Relaxed structures from a DFT study of Al-Y divacancy in Al3Y (P63/mmc)

They can include metastable forms and reference structures, such as a clean host or a free molecule. Learned potentials proposed many of the starting structures, and made any amorphous part.

A periodic cell (Al71Y23), relaxed in r2SCAN:
94
Lattice="6.2992 -10.9106 0 -6.2992 -10.9106 0 0 0 -13.7064" pbc="T T T"
Y 3.142 -12.729 -12.673
Al -1.795 -15.59 -12.577
Al 1.8 -15.581 -12.554
Al 0.009 -12.451 -12.553
Al 1.357 -10.127 -12.556
Al 4.932 -10.136 -12.555
Al 3.144 -7.041 -12.577
Al -1.792 -4.671 -12.555
Al 1.784 -4.68 -12.576
Al -0.007 -1.575 -12.554
Y 0.004 -18.191 -12.532
Y -3.139 -12.727 -12.533
Al -4.924 -10.125 -12.546
Al -1.359 -10.118 -12.545
Y -0.006 -7.286 -12.527
Al -3.145 -7.043 -12.546
Al -0.054 -20.292 -10.262
Al -1.79 -17.161 -10.273
Al 1.795 -17.087 -10.258
Al -3.152 -14.786 -10.27
Y -0.033 -14.56 -10.337
Al -4.984 -11.739 -10.263
Y 3.151 -9.064 -10.315
Al 1.768 -6.257 -10.261
Y 0.029 -3.658 -10.325
Al 3.148 -14.566 -10.215
Al 1.553 -11.798 -10.196
Al 4.738 -11.82 -10.217
Al -1.296 -11.716 -10.235
Al 0.06 -9.377 -10.243
Y -3.144 -9.096 -10.221
Al -1.776 -6.183 -10.247
Y 0.007 -18.197 -7.999
Al -1.774 -15.57 -8.003
Al 1.766 -15.407 -8.004
Y -3.138 -12.714 -7.987
Al 0.129 -12.571 -7.996
Al -5.008 -10.173 -7.998
Al 1.487 -10.204 -7.977
Al 4.797 -10.202 -7.997
Al -1.273 -10.149 -7.976
Y -0.013 -7.289 -7.973
Al 3.142 -7.048 -7.992
Al -3.147 -6.944 -7.993
Al 1.775 -4.665 -7.995
Al -1.778 -4.512 -7.994
Al -0.124 -1.665 -7.999
Al 3.149 -14.536 -5.784
Al 1.644 -11.823 -5.805
Al 4.739 -11.822 -5.778
Y -3.191 -9.093 -5.776
Al -0.057 -20.287 -5.735
Al -1.778 -17.154 -5.719
Al 1.779 -17.065 -5.735
Al -3.154 -14.777 -5.72
Y -0.039 -14.528 -5.67
Al -4.982 -11.732 -5.733
Al -1.26 -11.62 -5.725
Y 3.167 -9.07 -5.678
Al 1.786 -6.255 -5.721
Al -1.798 -6.181 -5.733
Y 0.03 -3.653 -5.674
Y 0.004 -18.193 -3.461
Y -3.142 -12.721 -3.471
Al -1.366 -10.107 -3.456
Al 1.331 -10.136 -3.491
Y -0.007 -7.285 -3.49
Al -3.144 -7.044 -3.454
Al -1.783 -15.577 -3.409
Al 1.784 -15.565 -3.433
Al 0.008 -12.481 -3.435
Al -4.927 -10.124 -3.45
Al 4.936 -10.137 -3.445
Al 3.145 -7.037 -3.423
Al -1.795 -4.661 -3.446
Al 1.785 -4.673 -3.42
Al -0.005 -1.575 -3.441
Y 3.154 -12.727 -3.318
Al -1.392 -11.685 -1.163
Al 1.314 -11.655 -1.17
Al -0.016 -9.306 -1.16
Y 3.147 -9.116 -1.153
Al -1.754 -6.283 -1.157
Al 1.749 -6.27 -1.157
Al 0.019 -20.225 -1.144
Al -1.773 -17.172 -1.145
Al 1.778 -17.187 -1.146
Al -3.15 -14.769 -1.147
Al 3.151 -14.847 -1.146
Y 0.011 -14.533 -1.126
Al -4.895 -11.704 -1.143
Al 4.98 -11.678 -1.141
Y -3.147 -9.097 -1.145
Y -0.012 -3.634 -1.141

A periodic cell (Al71Y23), relaxed in r2SCAN:
94
Lattice="6.2992 -10.9106 0 -6.2992 -10.9106 0 0 0 -13.7064" pbc="T T T"
Y 3.15 -12.722 -12.673
Al -1.792 -15.596 -12.556
Al 1.79 -15.565 -12.558
Al 0.007 -12.476 -12.554
Al 3.15 -7.033 -12.563
Al -1.79 -4.654 -12.558
Al 1.793 -4.685 -12.556
Al -0.006 -1.567 -12.554
Y 0.002 -18.181 -12.529
Y -3.148 -12.733 -12.549
Al -4.931 -10.114 -12.545
Al -1.367 -10.113 -12.545
Al 1.376 -10.12 -12.541
Al 4.924 -10.121 -12.541
Y -0.002 -7.269 -12.529
Al -3.149 -7.032 -12.549
Al -0.058 -20.275 -10.254
Al -1.799 -17.163 -10.254
Al 1.788 -17.081 -10.261
Al -3.149 -14.796 -10.274
Y -0.03 -14.564 -10.32
Al -4.986 -11.731 -10.268
Al -1.312 -11.73 -10.267
Al 0.059 -9.363 -10.254
Y 3.15 -9.052 -10.288
Al 1.801 -6.251 -10.254
Al -1.79 -6.169 -10.261
Y 0.03 -3.654 -10.32
Al 3.149 -14.563 -10.216
Al 1.555 -11.81 -10.215
Al 4.745 -11.811 -10.215
Y -3.149 -9.081 -10.224
Y 0.047 -18.186 -7.997
Al -1.77 -15.64 -7.998
Al 1.766 -15.419 -7.997
Y -3.148 -12.761 -7.996
Al 0.126 -12.584 -7.997
Al -4.998 -10.175 -7.997
Al -1.3 -10.173 -7.997
Al 1.491 -10.19 -7.996
Al 4.809 -10.192 -7.996
Y -0.048 -7.273 -7.999
Al -3.151 -6.935 -7.997
Al 1.768 -4.726 -7.998
Al -1.768 -4.508 -7.997
Al -0.124 -1.674 -7.996
Al 3.149 -14.562 -5.778
Al 1.556 -11.809 -5.778
Al 4.745 -11.811 -5.778
Y -3.149 -9.08 -5.77
Al -0.058 -20.274 -5.74
Al -1.8 -17.163 -5.74
Al 1.789 -17.08 -5.733
Al -3.15 -14.798 -5.721
Y -0.031 -14.565 -5.674
Al -4.987 -11.731 -5.726
Al -1.311 -11.729 -5.726
Al 0.059 -9.361 -5.74
Y 3.15 -9.052 -5.704
Al 1.8 -6.253 -5.742
Al -1.789 -6.17 -5.733
Y 0.03 -3.655 -5.674
Y 0.002 -18.181 -3.465
Al 1.376 -10.12 -3.454
Al 4.925 -10.121 -3.453
Y -0.002 -7.269 -3.465
Al -1.792 -15.596 -3.437
Al 1.789 -15.565 -3.436
Y -3.148 -12.734 -3.447
Al 0.008 -12.477 -3.441
Al -4.931 -10.114 -3.45
Al -1.366 -10.112 -3.45
Al -3.15 -7.032 -3.445
Al 3.15 -7.033 -3.43
Al -1.79 -4.654 -3.437
Al 1.793 -4.686 -3.438
Al -0.006 -1.567 -3.441
Y 3.15 -12.722 -3.32
Al 0.014 -20.21 -1.144
Al -1.775 -17.171 -1.143
Al 1.768 -17.177 -1.144
Al -3.149 -14.803 -1.144
Al 3.15 -14.833 -1.144
Y 0.003 -14.539 -1.143
Al -4.905 -11.686 -1.145
Al -1.392 -11.685 -1.145
Al 1.32 -11.662 -1.144
Al 4.981 -11.663 -1.144
Al -0.012 -9.298 -1.144
Y -3.149 -9.083 -1.144
Y 3.151 -9.101 -1.144
Al -1.768 -6.266 -1.144
Al 1.777 -6.261 -1.143
Y -0.002 -3.629 -1.144

A periodic cell (Al71Y23), relaxed in r2SCAN:
94
Lattice="6.2992 -10.9106 0 -6.2992 -10.9106 0 0 0 -13.7064" pbc="T T T"
Y 0 -18.176 -12.567
Al -1.835 -15.615 -12.566
Al 1.834 -15.615 -12.566
Y -3.127 -12.736 -12.566
Y 3.126 -12.735 -12.566
Al 0 -12.406 -12.566
Al -4.912 -10.115 -12.566
Al -1.37 -10.09 -12.566
Al 1.368 -10.09 -12.566
Al 4.911 -10.115 -12.566
Y 0 -7.281 -12.566
Al -3.125 -7.069 -12.566
Al 3.125 -7.069 -12.566
Al -1.754 -4.68 -12.567
Al 1.753 -4.68 -12.566
Al 0 -1.602 -12.566
Y 0 -14.541 -10.402
Al 0 -20.253 -10.293
Al -1.791 -17.151 -10.268
Al 1.79 -17.151 -10.268
Al -3.142 -14.799 -10.267
Al 3.141 -14.799 -10.267
Al -4.934 -11.705 -10.297
Al 4.934 -11.705 -10.297
Y 0 -3.646 -10.253
Al -1.35 -11.687 -10.247
Al 1.349 -11.687 -10.247
Al 0 -9.328 -10.245
Y -3.143 -9.098 -10.243
Y 3.143 -9.099 -10.243
Al -1.766 -6.259 -10.247
Al 1.766 -6.259 -10.247
Y 0 -18.225 -8.032
Y -3.182 -12.707 -8.04
Y 3.181 -12.706 -8.04
Al -4.933 -10.127 -7.989
Al 4.933 -10.127 -7.989
Al -3.199 -7.001 -7.975
Al 3.198 -7.002 -7.975
Al -1.844 -4.636 -7.972
Al 1.843 -4.637 -7.972
Al 0 -1.585 -7.992
Al -1.587 -15.46 -7.943
Al 1.585 -15.459 -7.941
Al 0 -12.702 -7.928
Al -1.337 -10.184 -7.939
Al 1.336 -10.184 -7.937
Y -0.001 -7.29 -7.91
Al 0 -20.244 -5.713
Al -1.645 -17.07 -5.713
Al 1.645 -17.07 -5.713
Al -3.007 -14.677 -5.713
Al 3.007 -14.677 -5.713
Al -1.388 -11.826 -5.713
Al 1.39 -11.831 -5.713
Al -4.92 -11.71 -5.713
Al 4.92 -11.71 -5.713
Y -3.178 -9.088 -5.714
Y 3.177 -9.089 -5.713
Al -1.866 -6.207 -5.713
Al 1.866 -6.207 -5.713
Y 0 -3.644 -5.712
Al -1.585 -15.459 -3.484
Al 1.585 -15.459 -3.484
Al 0 -12.702 -3.498
Al -1.337 -10.185 -3.488
Al 1.335 -10.185 -3.488
Y 0 -7.29 -3.517
Al -3.198 -7.002 -3.45
Al 3.198 -7.002 -3.451
Al -1.844 -4.637 -3.454
Al 1.844 -4.637 -3.453
Y 0 -18.224 -3.394
Y -3.182 -12.706 -3.385
Y 3.181 -12.706 -3.385
Al -4.933 -10.126 -3.437
Al 4.933 -10.127 -3.437
Al 0 -1.584 -3.434
Al -1.792 -17.15 -1.158
Al 1.791 -17.15 -1.157
Al -3.141 -14.798 -1.159
Al 3.141 -14.798 -1.159
Al -1.35 -11.687 -1.178
Al 1.349 -11.687 -1.179
Al 0 -9.327 -1.18
Y -3.143 -9.099 -1.183
Y 3.142 -9.099 -1.183
Al -1.765 -6.259 -1.179
Al 1.765 -6.26 -1.179
Y 0 -3.646 -1.173
Al 0 -20.253 -1.133
Al -4.934 -11.705 -1.129
Al 4.933 -11.705 -1.129
Y 0 -14.541 -1.023

A periodic cell (Al71Y23), relaxed in r2SCAN:
94
Lattice="6.2992 -10.9106 0 -6.2992 -10.9106 0 0 0 -13.7064" pbc="T T T"
Y 3.146 -12.724 -12.677
Al -1.774 -15.569 -12.589
Al 1.781 -15.567 -12.567
Al 0.002 -12.48 -12.575
Al -1.37 -10.129 -12.565
Al 1.357 -10.142 -12.585
Al 4.931 -10.124 -12.556
Al 3.15 -7.03 -12.582
Al -1.8 -4.659 -12.556
Al 1.794 -4.666 -12.578
Al -0.01 -1.563 -12.553
Y 0.005 -18.183 -12.53
Y -3.152 -12.721 -12.532
Al -4.922 -10.112 -12.541
Y -0.003 -7.283 -12.514
Al -3.148 -7.039 -12.548
Al -0.055 -20.278 -10.262
Al -1.778 -17.146 -10.275
Al 1.788 -17.075 -10.261
Al -3.141 -14.78 -10.273
Y -0.029 -14.555 -10.324
Al -4.992 -11.722 -10.26
Al -1.295 -11.73 -10.261
Al 0.057 -9.403 -10.26
Y 3.143 -9.056 -10.324
Al -1.795 -6.164 -10.259
Al 1.791 -6.236 -10.274
Y 0.032 -3.649 -10.319
Al 3.141 -14.559 -10.217
Al 1.536 -11.805 -10.226
Al 4.736 -11.805 -10.217
Y -3.139 -9.091 -10.217
Y 0.011 -18.189 -8
Al -1.756 -15.558 -7.981
Al 1.76 -15.404 -7.981
Y -3.144 -12.712 -7.992
Al 0.127 -12.568 -7.981
Al -5.007 -10.161 -8.001
Al -1.28 -10.183 -7.974
Al 1.504 -10.202 -7.987
Al 4.791 -10.186 -8.003
Y -0.007 -7.282 -8.012
Al 3.154 -7.036 -7.995
Al -3.151 -6.933 -7.993
Al 1.791 -4.658 -7.994
Al -1.787 -4.5 -7.993
Al -0.129 -1.655 -7.999
Al 3.142 -14.551 -5.772
Al 1.569 -11.805 -5.782
Al 4.748 -11.803 -5.779
Y -3.149 -9.089 -5.777
Al -0.054 -20.281 -5.735
Al -1.775 -17.151 -5.715
Al 1.789 -17.083 -5.731
Al -3.142 -14.781 -5.713
Al -4.987 -11.723 -5.733
Al -1.279 -11.73 -5.698
Al 0.059 -9.375 -5.735
Y 3.153 -9.058 -5.672
Al 1.778 -6.251 -5.725
Al -1.778 -6.182 -5.739
Y 0.032 -3.648 -5.677
Y -0.022 -14.544 -5.628
Y 0.007 -18.19 -3.462
Y -3.186 -12.723 -3.461
Al 1.352 -10.229 -3.459
Y 0 -7.324 -3.463
Al -1.796 -15.577 -3.413
Al 1.81 -15.571 -3.435
Al -1.387 -10.192 -3.447
Al -4.915 -10.114 -3.45
Al 4.932 -10.129 -3.441
Al -3.147 -7.058 -3.45
Al 3.151 -7.044 -3.418
Al -1.779 -4.676 -3.439
Al 1.777 -4.68 -3.416
Al -0.006 -1.565 -3.44
Y 3.187 -12.726 -3.326
Y 0.012 -14.539 -1.166
Al -1.393 -11.703 -1.159
Al 1.297 -11.684 -1.18
Y 3.147 -9.113 -1.155
Al 0.019 -20.217 -1.145
Al -1.764 -17.168 -1.146
Al 1.772 -17.184 -1.146
Al -3.146 -14.761 -1.147
Al 3.15 -14.839 -1.148
Al -4.902 -11.693 -1.144
Al 4.979 -11.67 -1.147
Al -0.02 -9.32 -1.148
Y -3.15 -9.096 -1.146
Al -1.761 -6.279 -1.139
Al 1.757 -6.263 -1.138
Y -0.011 -3.622 -1.14

A periodic cell (Al71Y23), relaxed in r2SCAN:
94
Lattice="6.2992 -10.9106 0 -6.2992 -10.9106 0 0 0 -13.7064" pbc="T T T"
Y -0.013 -18.195 -12.565
Al -1.779 -15.56 -12.565
Al 1.776 -15.579 -12.565
Y -3.138 -12.727 -12.565
Y 3.143 -12.718 -12.564
Al -0.019 -12.48 -12.565
Al 4.979 -10.152 -12.565
Al -4.898 -10.129 -12.565
Al -1.388 -10.118 -12.565
Al 1.313 -10.141 -12.565
Y 0.017 -7.289 -12.566
Al -3.14 -7.067 -12.565
Al 3.142 -6.987 -12.565
Al -1.762 -4.672 -12.565
Al 1.77 -4.648 -12.565
Al 0.021 -1.607 -12.565
Y 3.149 -9.099 -10.382
Al -0.009 -20.256 -10.273
Al -1.803 -17.164 -10.264
Al 1.798 -17.162 -10.29
Al -3.149 -14.785 -10.258
Al 3.152 -14.8 -10.292
Y 0.002 -14.542 -10.268
Al -4.923 -11.71 -10.264
Al 1.361 -11.676 -10.255
Al 4.934 -11.698 -10.273
Al 0.008 -9.332 -10.256
Al -1.768 -6.259 -10.277
Al 1.781 -6.261 -10.253
Y 0.003 -3.64 -10.252
Al -1.36 -11.684 -10.239
Y -3.15 -9.104 -10.24
Y 0.029 -18.173 -8.036
Al -1.776 -15.632 -7.983
Al 1.777 -15.572 -7.998
Y 3.149 -12.762 -8.04
Al 0.053 -12.453 -7.972
Al -5.007 -10.101 -7.977
Al -1.284 -10.086 -7.955
Y -0.019 -7.263 -7.991
Al -3.145 -7.041 -7.984
Al -1.78 -4.669 -7.985
Al 1.792 -4.72 -7.979
Al -0.058 -1.548 -7.976
Y -3.144 -12.717 -7.938
Al 1.525 -10.029 -7.925
Al 4.735 -10.018 -7.93
Al 3.139 -7.275 -7.908
Al -0.147 -20.168 -5.712
Al -1.753 -17.27 -5.711
Al 1.769 -17.146 -5.712
Al -3.143 -14.847 -5.711
Al 3.15 -14.761 -5.711
Y -0.004 -14.512 -5.71
Al -5.01 -11.66 -5.712
Al -1.282 -11.595 -5.712
Al 1.527 -11.631 -5.712
Al 4.786 -11.637 -5.712
Y -3.205 -9.108 -5.713
Al -1.788 -6.256 -5.712
Al 1.811 -6.344 -5.712
Y 0.009 -3.633 -5.711
Y -3.144 -12.716 -3.485
Al 0.053 -12.452 -3.451
Al -1.285 -10.086 -3.469
Al 1.525 -10.03 -3.498
Al 4.736 -10.018 -3.493
Al 3.14 -7.274 -3.514
Y 0.029 -18.173 -3.387
Al -1.777 -15.633 -3.44
Al 1.778 -15.572 -3.424
Y 3.149 -12.761 -3.384
Al -5.006 -10.101 -3.447
Y -0.019 -7.263 -3.434
Al -3.144 -7.041 -3.44
Al -1.78 -4.669 -3.439
Al 1.792 -4.72 -3.444
Al -0.058 -1.547 -3.447
Al -0.009 -20.257 -1.151
Al -1.803 -17.164 -1.16
Al -3.149 -14.785 -1.165
Y 0.002 -14.542 -1.155
Al -4.924 -11.71 -1.159
Al -1.36 -11.684 -1.184
Al 1.361 -11.677 -1.168
Al 0.008 -9.332 -1.168
Y -3.15 -9.105 -1.183
Al 1.781 -6.261 -1.171
Y 0.003 -3.64 -1.172
Al 1.798 -17.162 -1.134
Al 3.152 -14.799 -1.131
Al 4.933 -11.698 -1.15
Al -1.768 -6.259 -1.147
Y 3.149 -9.1 -1.042

A periodic cell (Al71Y23), relaxed in r2SCAN:
94
Lattice="6.2992 -10.9106 0 -6.2992 -10.9106 0 0 0 -13.7064" pbc="T T T"
Y 0 -7.282 -12.661
Al -4.934 -10.126 -12.574
Al 4.933 -10.126 -12.574
Al -3.138 -7.034 -12.554
Al 3.138 -7.034 -12.554
Al -1.785 -4.685 -12.556
Al 1.784 -4.685 -12.556
Al 0 -1.578 -12.576
Y -0.001 -18.184 -12.528
Al -1.783 -15.583 -12.544
Al 1.782 -15.583 -12.544
Y -3.138 -12.733 -12.536
Y 3.138 -12.733 -12.536
Al 0 -12.465 -12.539
Al -1.35 -10.116 -12.55
Al 1.349 -10.116 -12.55
Al 0 -20.247 -10.275
Al -1.855 -17.187 -10.253
Al 1.854 -17.187 -10.253
Al -3.203 -14.825 -10.262
Al 3.202 -14.825 -10.262
Al -4.926 -11.708 -10.279
Al 4.925 -11.708 -10.279
Y -3.178 -9.111 -10.309
Y 3.177 -9.111 -10.309
Y -0.001 -3.607 -10.323
Y 0 -14.548 -10.238
Al -1.357 -11.616 -10.237
Al 1.356 -11.615 -10.237
Al 0 -9.123 -10.18
Al -1.59 -6.354 -10.212
Al 1.59 -6.354 -10.212
Y -0.001 -18.182 -7.997
Al -1.852 -15.612 -8.001
Al 1.851 -15.611 -8.001
Y -3.142 -12.736 -8.001
Y 3.141 -12.736 -8.001
Al 0 -12.392 -7.986
Al -4.93 -10.128 -7.996
Al 4.929 -10.128 -7.996
Al -1.36 -9.965 -7.964
Al 1.359 -9.966 -7.963
Al -3.001 -7.122 -7.984
Al 3 -7.122 -7.984
Al -1.655 -4.721 -8.002
Al 1.654 -4.721 -8.002
Al 0 -1.589 -7.998
Y -0.001 -14.501 -5.775
Al -1.616 -6.327 -5.779
Al 1.615 -6.327 -5.779
Al 0 -20.252 -5.717
Al -1.831 -17.166 -5.733
Al 1.83 -17.166 -5.733
Al -3.207 -14.811 -5.732
Al 3.206 -14.811 -5.732
Al -4.919 -11.709 -5.719
Al 4.918 -11.709 -5.719
Al -1.371 -11.579 -5.737
Al 1.373 -11.582 -5.737
Y -3.223 -9.113 -5.677
Y 3.222 -9.113 -5.677
Y 0 -3.594 -5.674
Y 0 -18.188 -3.462
Y -3.147 -12.734 -3.454
Y 3.147 -12.734 -3.453
Al -1.356 -10.117 -3.45
Al 1.355 -10.118 -3.451
Al -3.131 -7.034 -3.452
Al 3.13 -7.034 -3.452
Al -1.769 -15.566 -3.442
Al 1.768 -15.566 -3.442
Al 0 -12.49 -3.446
Al -4.934 -10.129 -3.416
Al 4.934 -10.129 -3.416
Y 0 -7.281 -3.362
Al -1.788 -4.673 -3.439
Al 1.787 -4.672 -3.439
Al 0 -1.576 -3.415
Al -1.373 -11.712 -1.161
Al 1.372 -11.712 -1.161
Al 0 -9.381 -1.158
Al -1.815 -6.234 -1.159
Al 1.815 -6.233 -1.159
Al 0 -20.227 -1.14
Al -1.761 -17.157 -1.146
Al 1.76 -17.157 -1.146
Al -3.132 -14.769 -1.146
Al 3.132 -14.77 -1.146
Y 0 -14.539 -1.124
Al -4.912 -11.715 -1.138
Al 4.912 -11.715 -1.138
Y -3.14 -9.09 -1.14
Y 3.139 -9.09 -1.14
Y -0.001 -3.655 -1.141

A periodic cell (Al71Y23), relaxed in r2SCAN:
94
Lattice="6.2992 -10.9106 0 -6.2992 -10.9106 0 0 0 -13.7064" pbc="T T T"
Y 0.014 -7.296 -12.67
Al -1.768 -15.597 -12.553
Al 1.796 -15.597 -12.553
Al -4.92 -10.14 -12.582
Al -1.335 -10.129 -12.558
Al 1.363 -10.129 -12.558
Al 4.948 -10.14 -12.582
Al -3.124 -7.047 -12.563
Al 3.152 -7.047 -12.563
Al -1.77 -4.699 -12.565
Al 1.798 -4.699 -12.565
Al 0.014 -1.591 -12.585
Y 0.014 -18.198 -12.537
Y -3.124 -12.747 -12.545
Y 3.152 -12.747 -12.544
Al 0.014 -12.478 -12.548
Al 0.014 -20.261 -10.284
Al -1.84 -17.201 -10.262
Al 1.868 -17.201 -10.262
Al -3.189 -14.838 -10.27
Al 3.217 -14.838 -10.27
Al -4.912 -11.721 -10.288
Al 4.94 -11.721 -10.288
Y -3.163 -9.125 -10.317
Y 3.191 -9.125 -10.317
Y 0.014 -3.62 -10.332
Y 0.014 -14.562 -10.247
Al -1.342 -11.629 -10.245
Al 1.37 -11.629 -10.245
Al 0.014 -9.137 -10.189
Al -1.576 -6.367 -10.221
Al 1.604 -6.367 -10.22
Y 0.014 -18.196 -8.005
Al -1.837 -15.625 -8.01
Al 1.866 -15.625 -8.01
Y -3.128 -12.749 -8.01
Y 3.155 -12.749 -8.01
Al 0.014 -12.405 -7.994
Al -4.916 -10.141 -8.005
Al 4.943 -10.141 -8.004
Al -1.345 -9.979 -7.972
Al 1.373 -9.979 -7.972
Al -2.986 -7.135 -7.992
Al 3.014 -7.136 -7.992
Al -1.64 -4.735 -8.01
Al 1.668 -4.735 -8.01
Al 0.014 -1.602 -8.006
Y 0.014 -14.514 -5.783
Al -1.601 -6.341 -5.788
Al 1.629 -6.341 -5.788
Al 0.014 -20.266 -5.726
Al -1.816 -17.18 -5.741
Al 1.844 -17.18 -5.741
Al -3.192 -14.824 -5.741
Al 3.22 -14.825 -5.741
Al -4.904 -11.722 -5.728
Al 4.933 -11.722 -5.728
Al -1.358 -11.595 -5.745
Al 1.386 -11.594 -5.746
Y -3.209 -9.126 -5.685
Y 3.237 -9.126 -5.685
Y 0.014 -3.608 -5.682
Y 0.014 -18.201 -3.47
Al -1.754 -15.579 -3.45
Al 1.783 -15.579 -3.45
Y -3.133 -12.748 -3.462
Y 3.161 -12.748 -3.462
Al 0.014 -12.504 -3.455
Al -1.342 -10.131 -3.459
Al 1.37 -10.131 -3.459
Al -3.116 -7.047 -3.461
Al 3.145 -7.047 -3.461
Al -4.92 -10.142 -3.425
Al 4.948 -10.142 -3.425
Y 0.014 -7.294 -3.371
Al -1.773 -4.686 -3.448
Al 1.802 -4.686 -3.448
Al 0.014 -1.589 -3.424
Al -1.746 -17.171 -1.155
Al 1.774 -17.17 -1.155
Al -3.118 -14.783 -1.155
Al 3.146 -14.783 -1.155
Al -1.358 -11.725 -1.17
Al 1.387 -11.725 -1.17
Al 0.014 -9.394 -1.167
Al -1.801 -6.247 -1.168
Al 1.829 -6.247 -1.168
Al 0.014 -20.24 -1.148
Y 0.014 -14.553 -1.132
Al -4.898 -11.728 -1.147
Al 4.926 -11.728 -1.147
Y -3.126 -9.103 -1.149
Y 3.154 -9.103 -1.149
Y 0.014 -3.669 -1.15

A periodic cell (Al71Y23), relaxed in r2SCAN:
94
Lattice="6.2992 -10.9106 0 -6.2992 -10.9106 0 0 0 -13.7064" pbc="T T T"
Y 3.155 -12.742 -12.679
Al -1.777 -15.595 -12.591
Al 1.802 -15.585 -12.572
Y -3.136 -12.735 -12.553
Al 0.026 -12.495 -12.567
Al -1.334 -10.152 -12.557
Al 1.375 -10.158 -12.567
Al -4.926 -10.135 -12.561
Al 4.938 -10.148 -12.572
Y 0.003 -7.3 -12.553
Al -3.143 -7.049 -12.562
Al 3.157 -7.05 -12.591
Al -1.787 -4.675 -12.574
Al 1.794 -4.685 -12.593
Al -0.004 -1.585 -12.574
Y 0.012 -18.201 -12.546
Al -0.052 -20.305 -10.271
Al -1.775 -17.172 -10.292
Al 1.803 -17.095 -10.271
Al -3.142 -14.797 -10.296
Y -0.019 -14.582 -10.327
Al -1.277 -11.752 -10.254
Al -4.98 -11.743 -10.279
Al 0.079 -9.403 -10.254
Y -3.138 -9.109 -10.255
Y 3.158 -9.077 -10.324
Al 1.783 -6.265 -10.296
Al -1.776 -6.197 -10.279
Y 0.038 -3.668 -10.34
Al 3.164 -14.583 -10.229
Al 1.56 -11.824 -10.198
Al 4.753 -11.829 -10.23
Y 0.014 -18.202 -8.014
Al -1.775 -15.589 -8.013
Al 1.792 -15.42 -8.001
Y -3.141 -12.737 -8.018
Al 0.15 -12.581 -7.982
Al -4.984 -10.18 -8.018
Al -1.272 -10.19 -8.002
Al 1.509 -10.227 -7.98
Al 4.795 -10.223 -8.001
Y 0.001 -7.297 -8.017
Al 3.154 -7.051 -8.013
Al -3.133 -6.973 -8.018
Al 1.785 -4.679 -8.015
Al -1.754 -4.545 -8.018
Al -0.1 -1.679 -8.018
Al 3.174 -14.618 -5.797
Al -1.258 -11.784 -5.754
Al 4.789 -11.821 -5.797
Al 0.118 -9.409 -5.755
Y -3.096 -9.131 -5.791
Al -0.021 -20.294 -5.75
Al -1.78 -17.169 -5.734
Al 1.81 -17.126 -5.75
Al -3.139 -14.79 -5.736
Y -0.042 -14.62 -5.693
Al -4.969 -11.754 -5.749
Y 3.179 -9.037 -5.695
Al 1.779 -6.271 -5.737
Al -1.762 -6.201 -5.749
Y 0.05 -3.675 -5.691
Y 0.01 -18.2 -3.479
Al 1.805 -15.578 -3.469
Y -3.141 -12.743 -3.469
Al 0.02 -12.502 -3.468
Al 1.377 -10.153 -3.469
Al 4.935 -10.155 -3.47
Al -4.904 -10.131 -3.459
Al -1.356 -10.141 -3.463
Y 0.006 -7.293 -3.472
Al -3.135 -7.069 -3.459
Al -1.777 -4.684 -3.457
Al 0.009 -1.588 -3.457
Al -1.778 -15.593 -3.433
Y 3.157 -12.743 -3.38
Al 3.156 -7.047 -3.434
Al 1.796 -4.686 -3.433
Al 0.021 -20.24 -1.163
Al -1.758 -17.182 -1.157
Al 1.783 -17.191 -1.164
Al -3.141 -14.781 -1.155
Al 3.156 -14.839 -1.177
Y 0.019 -14.56 -1.156
Al -4.896 -11.71 -1.163
Al -1.368 -11.718 -1.178
Al 1.337 -11.695 -1.176
Al 4.97 -11.694 -1.177
Al 0.005 -9.341 -1.178
Y 3.158 -9.12 -1.158
Al -1.763 -6.286 -1.164
Al 1.771 -6.273 -1.156
Y -0.003 -3.645 -1.159
Y -3.13 -9.114 -1.141
